Relaxed structures: I-42d MgSiAs2(110) on R-3m RbLuSe2(10-11)

3 cells of MgSiAs2(110) on 4 of RbLuSe2(10-11), with [1-10] along [01-1-1]; the film is strained by −0.5% and −1.3% in the plane and +0.7% along its normal. The learned potential PET-MAD placed the film on the substrate, for up to three pairs of terminations. DFT then relaxed up to 6 Å on each side of the interface, with the rest of the substrate held and the rest of the film rigid, and the same atoms of each slab alone.

The interface (66 As, 24 Lu, 33 Mg, 24 Rb, 48 Se and 33 Si atoms), relaxed in r2SCAN+rVV10:
228
Lattice="-2.0555 7.9781 0 -16.4438 0 0 0 0 57.6" pbc="T T F"
Rb -14.422 5.028 6.69
Rb -6.2 5.028 6.69
Se -16.422 7.504 7.623
Se -8.2 7.504 7.623
Se -12.351 7.417 7.675
Se -4.129 7.417 7.675
Lu -16.46 0.811 8.814
Lu -12.316 0.845 8.846
Lu -8.238 0.811 8.814
Lu -4.094 0.845 8.846
Se -14.399 2.722 9.535
Se -6.177 2.722 9.535
Se -10.267 2.67 9.564
Se -2.045 2.67 9.564
Rb -16.5 5.266 10.236
Rb -8.278 5.266 10.236
Rb -12.276 5.241 10.268
Rb -4.054 5.241 10.268
Se -14.397 7.824 11.343
Se -10.266 7.835 11.336
Se -6.175 7.824 11.343
Se -2.045 7.835 11.336
Lu -14.388 1.638 12.179
Lu -10.277 1.623 12.178
Lu -6.166 1.638 12.179
Lu -2.055 1.623 12.178
Se -16.444 3.29 13.134
Se -12.333 3.29 13.134
Se -8.222 3.29 13.134
Se -4.111 3.29 13.134
Rb -14.388 5.86 13.948
Rb -10.277 5.86 13.948
Rb -6.166 5.86 13.948
Rb -2.055 5.86 13.948
Se -14.388 0.451 14.761
Se -10.277 0.451 14.761
Se -6.166 0.451 14.761
Se -2.055 0.451 14.761
Lu -16.444 2.135 15.708
Lu -12.333 2.135 15.708
Lu -8.222 2.135 15.708
Lu -4.111 2.135 15.708
Se -14.388 3.82 16.655
Se -10.277 3.82 16.655
Se -6.166 3.82 16.655
Se -2.055 3.82 16.655
Rb -16.444 6.389 17.468
Rb -12.333 6.389 17.468
Rb -8.222 6.389 17.468
Rb -4.111 6.389 17.468
Se -16.444 0.981 18.282
Se -12.333 0.981 18.282
Se -8.222 0.981 18.282
Se -4.111 0.981 18.282
Lu -14.388 2.665 19.229
Lu -10.277 2.665 19.229
Lu -6.166 2.665 19.229
Lu -2.055 2.665 19.229
Se -16.444 4.349 20.175
Se -12.333 4.349 20.175
Se -8.222 4.349 20.175
Se -4.111 4.349 20.175
Rb -14.388 6.919 20.989
Rb -10.277 6.919 20.989
Rb -6.166 6.919 20.989
Rb -2.055 6.919 20.989
Se -14.388 1.51 21.802
Se -10.277 1.51 21.802
Se -6.166 1.51 21.802
Se -2.055 1.51 21.802
Lu -16.429 3.141 22.656
Lu -4.15 3.167 22.718
Lu -12.303 3.202 22.754
Lu -8.21 3.233 22.832
Se -2.035 4.902 23.477
Se -14.391 4.891 23.606
Se -10.309 4.939 23.71
Se -6.124 4.844 23.78
Rb -4.061 7.332 24.578
Rb -16.387 7.459 24.574
Rb -12.25 7.633 24.631
Rb -8.31 7.594 24.561
Se -16.437 1.912 25.232
Se -4.054 1.971 25.243
Se -12.306 2.184 25.417
Se -8.263 2.217 25.5
Lu -1.974 3.721 25.832
Lu -14.552 3.743 26.033
Lu -6.019 3.693 26.441
Lu -10.246 3.994 26.352
Se -16.53 5.229 27.003
Se -8.104 5.596 27.031
Se -12.758 5.579 27.104
Se -3.74 4.975 27.369
Rb -12.724 0.171 28.035
Rb -4.976 7.95 27.969
As -5.7 1.638 28.767
Mg -8.736 7.021 29.14
As -10.642 4.041 29.297
Mg -1.843 4.64 29.314
Si -12.394 5.525 29.435
As -17.494 7.066 29.374
As -16.3 2.697 29.465
As -11.582 7.775 29.547
As -6.351 5.373 29.842
Si -6.728 3.125 30.06
Si -0.335 0.563 30.265
Mg -10.961 1.842 30.506
As -14.118 5.345 31.105
Mg -4.246 1.855 31.341
Si -15.053 3.185 31.403
As -2.27 0.114 31.466
Si -4.894 5.763 31.633
Mg -16.131 7.041 31.561
As -13.275 1.563 31.689
As -8.185 2.517 31.724
As -3.108 4.227 31.66
Mg -9.808 4.544 31.7
Si -8.816 0.254 31.774
As -8.968 6.942 31.795
As -16.306 2.975 33.444
As -10.323 0.144 33.588
Si -1.756 4.398 33.637
As -6.074 5.54 33.636
Mg -13.185 5.652 33.59
Mg -0.768 0.506 33.66
Si -12.046 1.76 33.691
Mg -6.806 3.098 33.836
As -11.214 3.959 33.846
As -17.376 6.623 33.82
Si -7.805 7.069 33.791
As -4.982 1.288 33.851
As -13.252 1.303 35.649
As -2.975 3.962 35.649
As -9.141 6.622 35.649
Mg -8.945 0.436 35.802
Si -3.796 1.77 35.806
Mg -15.111 3.096 35.802
Si -9.963 4.429 35.806
Mg -4.834 5.755 35.802
Si -16.129 7.088 35.806
As -2.019 0.251 35.959
As -8.186 2.91 35.959
As -14.352 5.569 35.959
As -5.102 1.576 37.75
As -11.269 4.236 37.75
As -17.435 6.895 37.75
Si -0.712 0.437 37.906
Mg -12.029 1.765 37.906
Si -6.878 3.097 37.906
Mg -1.751 4.425 37.906
Si -13.045 5.756 37.906
Mg -7.918 7.084 37.906
As -16.334 2.632 38.059
As -6.057 5.291 38.059
As -12.223 7.951 38.059
As -8.113 2.633 39.852
As -14.28 5.292 39.852
As -4.002 7.951 39.852
Si -8.935 0.44 40.009
Mg -3.806 1.766 40.006
Si -15.102 3.099 40.009
Mg -9.972 4.426 40.006
Si -4.824 5.759 40.009
Mg -16.139 7.085 40.006
As -13.324 1.58 40.163
As -3.047 4.24 40.163
As -9.213 6.899 40.163
As -10.241 0.247 41.954
As -16.407 2.906 41.954
As -6.13 5.565 41.954
Mg -0.724 0.435 42.11
Si -12.017 1.767 42.109
Mg -6.89 3.095 42.11
Si -1.74 4.426 42.109
Mg -13.056 5.754 42.11
Si -7.906 7.085 42.109
As -5.029 1.302 42.263
As -11.195 3.962 42.263
As -17.362 6.621 42.263
As -13.252 1.303 44.056
As -2.975 3.962 44.056
As -9.141 6.622 44.056
Mg -8.945 0.436 44.209
Si -3.796 1.77 44.213
Mg -15.111 3.096 44.209
Si -9.963 4.429 44.213
Mg -4.834 5.755 44.209
Si -16.129 7.088 44.213
As -2.019 0.251 44.366
As -8.186 2.91 44.366
As -14.352 5.569 44.366
As -5.09 1.579 46.18
As -11.257 4.238 46.18
As -17.423 6.897 46.18
Si -0.695 0.453 46.287
Mg -12.027 1.751 46.305
Si -6.862 3.113 46.287
Mg -1.75 4.41 46.305
Si -13.028 5.772 46.287
Mg -7.916 7.07 46.305
As -16.306 2.641 46.471
As -6.029 5.301 46.471
As -12.195 7.96 46.471
As -8.128 2.647 48.199
As -14.294 5.306 48.199
As -4.017 7.966 48.199
Si -8.903 0.439 48.441
Si -15.069 3.098 48.441
Si -4.792 5.757 48.441
Mg -3.855 1.724 48.522
Mg -10.022 4.384 48.522
Mg -16.188 7.043 48.522
As -13.302 1.535 48.597
As -3.025 4.194 48.597
As -9.191 6.854 48.597
Si -11.6 2.087 50.077
Si -1.323 4.746 50.077
Si -7.489 7.406 50.077
Mg -0.403 0.528 50.171
Mg -6.57 3.188 50.171
Mg -12.736 5.847 50.171
As -10.024 0.41 50.515
As -16.19 3.069 50.515
As -5.913 5.729 50.515
As -4.891 1.39 50.958
As -11.058 4.05 50.958
As -17.224 6.709 50.958

The strained slab of I-42d MgSiAs2(110) alone (66 As, 33 Mg and 33 Si atoms), relaxed in r2SCAN+rVV10:
132
Lattice="-2.0555 7.9781 0 -16.4438 0 0 0 0 35.84" pbc="T T F"
As -4.904 1.582 6.96
As -11.07 4.242 6.961
As -17.236 6.901 6.961
As -16.053 2.582 7.411
As -5.776 5.241 7.41
As -11.941 7.901 7.41
Mg -11.703 1.834 7.724
Mg -1.426 4.494 7.725
Mg -7.593 7.152 7.724
Si -0.183 0.35 7.857
Si -6.35 3.009 7.857
Si -12.516 5.669 7.857
As -1.956 0.009 9.312
As -8.122 2.668 9.312
As -14.288 5.328 9.311
Mg -3.876 1.788 9.411
Mg -10.042 4.447 9.412
Mg -16.208 7.106 9.412
Si -8.896 0.437 9.48
Si -15.062 3.097 9.48
Si -4.785 5.756 9.48
As -13.304 1.557 9.72
As -3.027 4.216 9.72
As -9.194 6.875 9.72
As -10.194 0.247 11.45
As -16.36 2.906 11.45
As -6.083 5.566 11.45
Mg -0.731 0.445 11.615
Si -11.978 1.758 11.641
Mg -6.897 3.104 11.615
Si -1.701 4.418 11.641
Mg -13.064 5.763 11.615
Si -7.867 7.077 11.641
As -5.007 1.302 11.75
As -11.173 3.961 11.75
As -17.34 6.62 11.75
As -13.239 1.302 13.563
As -2.961 3.962 13.563
As -9.128 6.621 13.563
Mg -8.931 0.436 13.716
Si -3.783 1.769 13.72
Mg -15.098 3.095 13.716
Si -9.95 4.428 13.72
Mg -4.82 5.755 13.716
Si -16.116 7.088 13.72
As -2.006 0.25 13.873
As -8.172 2.91 13.873
As -14.339 5.569 13.873
As -5.089 1.576 15.664
As -11.255 4.235 15.664
As -17.422 6.895 15.664
Si -0.698 0.437 15.82
Mg -12.015 1.765 15.82
Si -6.865 3.096 15.82
Mg -1.738 4.424 15.82
Si -13.031 5.755 15.82
Mg -7.904 7.083 15.82
As -16.321 2.631 15.973
As -6.043 5.291 15.973
As -12.21 7.95 15.973
As -8.1 2.632 17.766
As -14.266 5.291 17.766
As -3.989 7.951 17.766
Si -8.922 0.439 17.923
Mg -3.793 1.766 17.92
Si -15.088 3.099 17.923
Mg -9.959 4.425 17.92
Si -4.811 5.758 17.923
Mg -16.125 7.084 17.92
As -13.311 1.58 18.077
As -3.034 4.239 18.077
As -9.2 6.899 18.077
As -10.228 0.246 19.868
As -16.394 2.906 19.868
As -6.117 5.565 19.868
Mg -0.71 0.435 20.024
Si -12.004 1.766 20.023
Mg -6.877 3.094 20.024
Si -1.726 4.426 20.023
Mg -13.043 5.754 20.024
Si -7.893 7.085 20.023
As -5.016 1.302 20.177
As -11.182 3.961 20.177
As -17.349 6.621 20.177
As -13.239 1.302 21.97
As -2.961 3.962 21.97
As -9.128 6.621 21.97
Mg -8.931 0.436 22.123
Si -3.783 1.769 22.127
Mg -15.098 3.095 22.123
Si -9.95 4.428 22.127
Mg -4.82 5.755 22.123
Si -16.116 7.088 22.127
As -2.006 0.25 22.28
As -8.172 2.91 22.28
As -14.339 5.569 22.28
As -5.077 1.578 24.094
As -11.243 4.237 24.094
As -17.41 6.897 24.094
Si -0.682 0.453 24.201
Mg -12.014 1.75 24.219
Si -6.848 3.112 24.201
Mg -1.737 4.41 24.219
Si -13.015 5.771 24.201
Mg -7.903 7.069 24.219
As -16.293 2.641 24.386
As -6.015 5.3 24.386
As -12.182 7.96 24.386
As -8.114 2.646 26.113
As -14.281 5.306 26.113
As -4.003 7.965 26.113
Si -8.889 0.438 26.355
Mg -3.842 1.724 26.436
Si -15.056 3.097 26.355
Mg -10.008 4.383 26.436
Si -4.778 5.757 26.355
Mg -16.175 7.043 26.436
As -13.289 1.534 26.511
As -3.011 4.194 26.511
As -9.178 6.853 26.511
Si -11.587 2.086 27.991
Si -1.309 4.746 27.991
Si -7.476 7.405 27.991
Mg -0.39 0.528 28.085
Mg -6.556 3.187 28.085
Mg -12.723 5.847 28.085
As -10.011 0.409 28.429
As -16.177 3.069 28.429
As -5.9 5.728 28.429
As -4.878 1.39 28.872
As -11.044 4.049 28.872
As -17.211 6.708 28.872
